Relaxed crystal structures

LiTl2Cl3 (Cmcm), relaxed in r2SCAN+rVV10:
{"group": "Cmcm", "cell": {"a": 3.95, "b": 21.802, "c": 7.219}, "sites": [["Li", "4c", 0, 0.1555, 0.25], ["Tl", "4c", 0, 0.3288, 0.25], ["Tl", "4c", 0, 0.5079, 0.25], ["Cl", "4c", 0, 0.7133, 0.25], ["Cl", "8f", 0, 0.0872, -0.0013]]}

TlCaCl3 (Pnma), relaxed in r2SCAN+rVV10:
{"group": "Pnma", "cell": {"a": 7.567, "b": 10.474, "c": 7.179}, "sites": [["Ca", "4b", 0, 0, 0.5], ["Tl", "4c", 0.0699, 0.25, 0.9786], ["Cl", "4c", 0.4825, 0.25, 0.092], ["Cl", "8d", 0.3039, 0.0445, 0.6905]]}

TlYbCl3 (Pnma), relaxed in r2SCAN+rVV10:
{"group": "Pnma", "cell": {"a": 7.549, "b": 10.471, "c": 7.152}, "sites": [["Yb", "4b", 0, 0, 0.5], ["Tl", "4c", 0.0719, 0.25, 0.9766], ["Cl", "4c", 0.4863, 0.25, 0.0899], ["Cl", "8d", 0.305, 0.0428, 0.6889]]}

Tl2ThCl6 (P21/c), relaxed in r2SCAN+rVV10:
{"group": "P2_1/n", "cell": {"a": 7.109, "b": 7.846, "c": 10.134, "beta": 91.98}, "sites": [["Th", "2a", 0, 0, 0], ["Tl", "4e", 0.5276, 0.9197, 0.2524], ["Cl", "4e", 0.0925, 0.0205, 0.2582], ["Cl", "4e", 0.6866, 0.1823, 0.042], ["Cl", "4e", 0.185, 0.292, 0.9563]]}

Tl2ThCl6 (C2/c), relaxed in r2SCAN+rVV10:
{"group": "C2/c", "cell": {"a": 8.286, "b": 13.836, "c": 8.625, "beta": 87.58}, "sites": [["Th", "4e", 0, 0.058, 0.25], ["Tl", "8f", -0.0267, 0.3483, 1.0011], ["Cl", "8f", -0.0399, 0.1134, 0.9445], ["Cl", "8f", 0.2048, 0.218, 0.2159], ["Cl", "8f", 0.3059, 0.9883, 0.2827]]}

CsTlCl2 (Fm-3m), relaxed in r2SCAN+rVV10:
{"group": "Fm-3m", "cell": {"a": 7.89}, "sites": [["Tl", "4a", 0, 0, 0], ["Cs", "4b", 0.5, 0.5, 0.5], ["Cl", "8c", 0.25, 0.25, 0.25]]}

Tl2LuCl5 (P21/m), relaxed in r2SCAN+rVV10:
{"group": "P2_1/m", "cell": {"a": 7.228, "b": 9.674, "c": 7.139, "beta": 106.78}, "sites": [["Lu", "2c", 0, 0, 0.5], ["Tl", "2e", 0.1841, 0.25, 1.0087], ["Tl", "2e", 0.5217, 0.25, 0.4996], ["Cl", "2e", 0.958, 0.25, 0.3562], ["Cl", "4f", 0.334, 0.0526, 0.7328], ["Cl", "4f", 0.8415, 0.0641, 0.7659]]}

Cs3Tl2Cl5 (I4/m), relaxed in r2SCAN+rVV10:
{"group": "I4/m", "cell": {"a": 12.559, "c": 7.947}, "sites": [["Cs", "2a", 0, 0, 0], ["Cs", "2b", 0, 0, 0.5], ["Cs", "8h", 0.1997, 0.4022, 0.5], ["Tl", "8h", 0.2002, 0.3998, 0], ["Cl", "16i", 0.1023, 0.2033, 0.2555], ["Cl", "4d", 0, 0.5, 0.25]]}

TlRaCl3 (Pnma), relaxed in r2SCAN:
{"group": "Pnma", "cell": {"a": 12.072, "b": 4.739, "c": 11.979}, "sites": [["Ra", "4c", 0.989, 0.25, 0.308], ["Tl", "4c", 0.3145, 0.25, 0.5145], ["Cl", "4c", 0.0442, 0.25, 0.8699], ["Cl", "4c", 0.895, 0.25, 0.5611], ["Cl", "4c", 0.2245, 0.25, 0.1913]]}

Cs3Tl2Cl5 (P-1), relaxed in r2SCAN+rVV10:
{"group": "P-1", "cell": {"a": 9.712, "b": 5.673, "c": 12.001, "alpha": 89.84, "beta": 106.03, "gamma": 90.02}, "sites": [["Cs", "2i", 0.2561, 0.717, -0.0039], ["Cs", "2i", 0.0522, 0.7368, 0.3949], ["Cs", "2i", 0.5444, 0.2632, 0.3977], ["Tl", "2i", 0.6507, 0.7915, 0.2076], ["Tl", "2i", 0.1499, 0.2074, 0.1857], ["Cl", "2i", 0.9512, 0.7716, 0.0947], ["Cl", "2i", 0.4457, 0.2245, 0.1018], ["Cl", "2i", 0.3486, 0.7618, 0.2915], ["Cl", "2i", 0.8464, 0.237, 0.2955], ["Cl", "2i", 0.7476, 0.7602, 0.4912]]}

Cs3Tl2Cl5 (P4/mmm), relaxed in r2SCAN+rVV10:
{"group": "P4/mmm", "cell": {"a": 3.966, "c": 19.847}, "sites": [["Cs", "1a", 0, 0, 0], ["Cs", "2g", 0, 0, 0.2096], ["Tl", "2g", 0, 0, 0.4077], ["Cl", "2h", 0.5, 0.5, 0.1048], ["Cl", "2h", 0.5, 0.5, 0.3146], ["Cl", "1d", 0.5, 0.5, 0.5]]}

Cs3Tl2Cl5 (Cmmm), relaxed in r2SCAN+rVV10:
{"group": "Cmmm", "cell": {"a": 5.675, "b": 27.843, "c": 3.976}, "sites": [["Cs", "2a", 0, 0, 0], ["Cs", "4i", 0, 0.3953, 0], ["Tl", "4i", 0, 0.204, 0], ["Cl", "2c", 0.5, 0, 0.5], ["Cl", "4j", 0, 0.1062, 0.5], ["Cl", "4j", 0, 0.2932, 0.5]]}
